Relaxed surfaces of AgZn2TlS4 (I-42m)

Miller indices refer to the conventional cell with roughly a = 5.6 Å, c = 11.4 Å. A slab's termination, or an adsorbate's site, needn't be the most stable one. Unless it was free, the lattice is the bulk crystal's, which may come from another functional.

A (110) slab (3 Ag, 12 S, 3 Tl and 6 Zn atoms), relaxed in r2SCAN with the first 8 atoms held:
24
Lattice="6.9506 0 0 -2.4366 6.5095 0 0 0 24.3163" pbc="T T F"
Ag 0 0 11.161
S 2.425 0.711 11.161
Tl 2.257 3.255 11.161
S 4.698 3.99 11.161
Zn 3.475 0 13.141
S 5.646 0.905 13.127
Zn -1.218 3.255 13.141
S 0.953 4.159 13.156
S 2.53 0.705 7.13
S 4.74 3.892 7.13
Ag 2.509 3.08 7.712
Tl -2.109 6.282 7.667
Zn 3.456 0.034 9.134
Zn 5.694 3.261 9.134
S 5.638 0.91 9.177
S 0.913 4.187 9.191
S 2.416 0.853 15.059
S 4.562 3.948 15.059
Tl -2.418 6.497 15.151
Ag 2.024 3.417 15.429
Zn -0.905 3.142 16.621
Zn 1.254 6.256 16.621
S 5.659 0.895 17.148
S 0.854 4.227 17.479

A (102) slab (6 Ag, 24 S, 6 Tl and 12 Zn atoms), relaxed in r2SCAN:
48
Lattice="5.6013 0 0 0 15.9997 0 0 0 24.6359" pbc="T T F"
S 3.981 11.886 6.896
S 4.062 3.847 7.167
S 4.411 8.25 7.204
S 4.262 0.132 7.388
Ag 3.247 6.156 7.662
Zn 3.114 9.951 7.795
Tl 3.084 13.959 7.812
Zn 3.057 2.003 7.963
Ag 5.369 12.048 9.003
Tl 5.505 4.21 9.184
Zn 5.532 8.069 9.177
S 1.32 10.026 9.216
Zn 5.559 0.064 9.346
S 1.267 1.974 9.328
S 1.407 6.231 9.4
S 1.261 14.113 9.536
S 4.177 8.001 11.169
S 4.087 15.982 11.198
Zn 2.765 6.105 11.335
S 4.147 12.226 11.312
Ag 2.776 2.177 11.369
S 4.188 4.238 11.412
Tl 2.726 10.073 11.355
Zn 2.709 14.079 11.437
S 1.387 6.034 13.224
Zn 5.509 12.194 13.199
Tl 5.526 0.2 13.281
Zn 5.566 4.168 13.3
Ag 5.577 8.096 13.267
S 1.346 14.047 13.324
S 1.287 10.29 13.438
S 1.376 2.272 13.467
S 4.062 12.16 15.1
S 4.207 4.042 15.236
S 4.067 8.299 15.308
Zn 2.759 10.209 15.29
S 4.12 0.247 15.42
Zn 2.731 2.204 15.459
Tl 2.705 6.063 15.452
Ag 2.568 14.224 15.633
Zn 0.256 8.27 16.673
Zn 0.313 0.322 16.841
Tl 0.283 12.314 16.824
Ag 0.446 4.117 16.974
S 1.462 10.141 17.248
S 1.611 2.023 17.432
S 1.261 6.426 17.469
S 1.18 14.386 17.74

A (103) slab (8 Ag, 32 S, 8 Tl and 16 Zn atoms), relaxed in r2SCAN with the first 22 atoms held:
64
Lattice="10.5385 0 0 2.9771 10.7998 0 0 0 26.9962" pbc="T T F"
S 5.342 2.896 11.392
S 6.83 8.296 11.392
Ag 7.68 3.693 11.924
Ag 9.168 9.093 11.924
S 9.279 1.81 12.455
S 10.768 7.21 12.455
Zn 0.922 2.651 12.711
Zn 2.411 8.051 12.711
S 2.343 0.796 12.978
S 3.831 6.196 12.978
Tl 4.703 1.609 13.498
Tl 6.191 7.009 13.498
S 7.801 5.102 14.018
S 9.29 10.501 14.018
Zn 8.483 0.567 14.285
Zn 9.972 5.966 14.285
S 11.415 4.127 14.541
S 12.903 9.527 14.541
Ag 3.214 4.924 15.073
Ag 4.703 10.324 15.073
S 4.813 3.041 15.604
S 6.302 8.441 15.604
Tl 5.016 9.228 7.521
S 7.448 7.926 7.62
S 5.72 3.59 8.142
S 11.084 7.173 8.075
S 9.434 1.86 8.171
Zn 9.358 8.665 8.496
Zn 7.957 3.458 8.733
Ag 2.432 8.22 9.022
S 3.08 0.557 9.13
Ag 1.165 2.116 9.075
S 4.946 5.358 9.054
Zn 5.088 1.584 9.513
Zn 6.852 6.799 9.502
S 9.611 10.546 9.783
S 8.408 5.185 10.087
Tl 10.865 5.869 10.243
Tl 9.078 0.465 10.275
S 1.757 3.87 10.831
S 3.255 9.378 10.913
Zn 3.945 4.719 11.133
Zn 5.518 10.232 11.071
Zn 6.961 3.894 15.865
Zn 8.397 9.44 15.929
S 8.479 2.087 16.132
S 9.838 7.492 16.131
Tl 10.858 2.828 16.727
Tl 12.17 8.471 16.753
S 3.332 6.553 16.934
S 2.093 1.024 17.19
Zn 4.34 1.797 17.479
Zn 5.503 7.169 17.496
Ag 7.874 0.392 17.871
S 6.422 4.955 17.941
Ag 10.177 5.982 17.935
S 8.463 10.669 17.872
Zn 2.874 4.831 18.298
Zn 4.324 10.076 18.476
S 12.614 9.786 18.831
S 4.871 3.82 18.867
S 11.342 4.159 18.905
S 5.572 8.457 19.36
Tl 8.335 8.306 19.514

A (101) slab (6 Ag, 24 S, 6 Tl and 12 Zn atoms), relaxed in r2SCAN with the first 22 atoms held:
48
Lattice="6.9506 0 0 -2.4366 10.2529 0 0 0 29.4877" pbc="T T F"
S 1.304 4.027 11.68
S 3.561 9.153 11.68
Ag 4.694 0.994 12.229
Ag 0 6.12 12.229
S 2.269 0.542 12.778
S 4.526 5.669 12.778
Zn 1.218 2.524 13.487
Zn 3.475 7.65 13.487
S 5.998 1.938 14.176
S 1.304 7.065 14.176
Tl 4.694 4.054 14.744
Tl 0 9.18 14.744
S 2.252 3.587 15.312
S 4.509 8.714 15.312
Zn 5.912 0.457 16.001
Zn 1.218 5.584 16.001
S -0.953 5.021 16.709
S 1.304 10.147 16.709
Ag 2.437 1.987 17.258
Ag 4.694 7.114 17.258
S 0.012 1.536 17.808
S 2.269 6.662 17.808
S 0.042 4.951 7.717
S 1.984 9.695 7.656
Ag 6.634 0.108 7.98
Zn 3.724 1.143 8.954
Zn -1.196 6.297 8.985
S 3.517 5.919 9.052
S 1.434 1.032 9.224
Tl 0.181 3.308 9.5
Tl 2.332 8.054 9.642
S 4.688 2.663 10.295
S -0.15 7.814 10.335
Zn 3.451 4.588 10.973
Zn -1.256 9.747 11.023
Zn 5.986 3.519 18.509
Zn 1.204 8.616 18.473
S 3.751 3.063 19.13
S -0.988 8.192 19.214
Tl 2.317 5.085 19.872
Tl 0.207 0.169 19.968
S 2.194 9.846 20.264
S -0.053 4.46 20.437
Zn -1.338 6.333 20.458
Zn 3.233 1.412 20.579
Ag 2.808 7.952 21.49
S 1.44 1.165 21.829
S 3.822 5.876 21.799
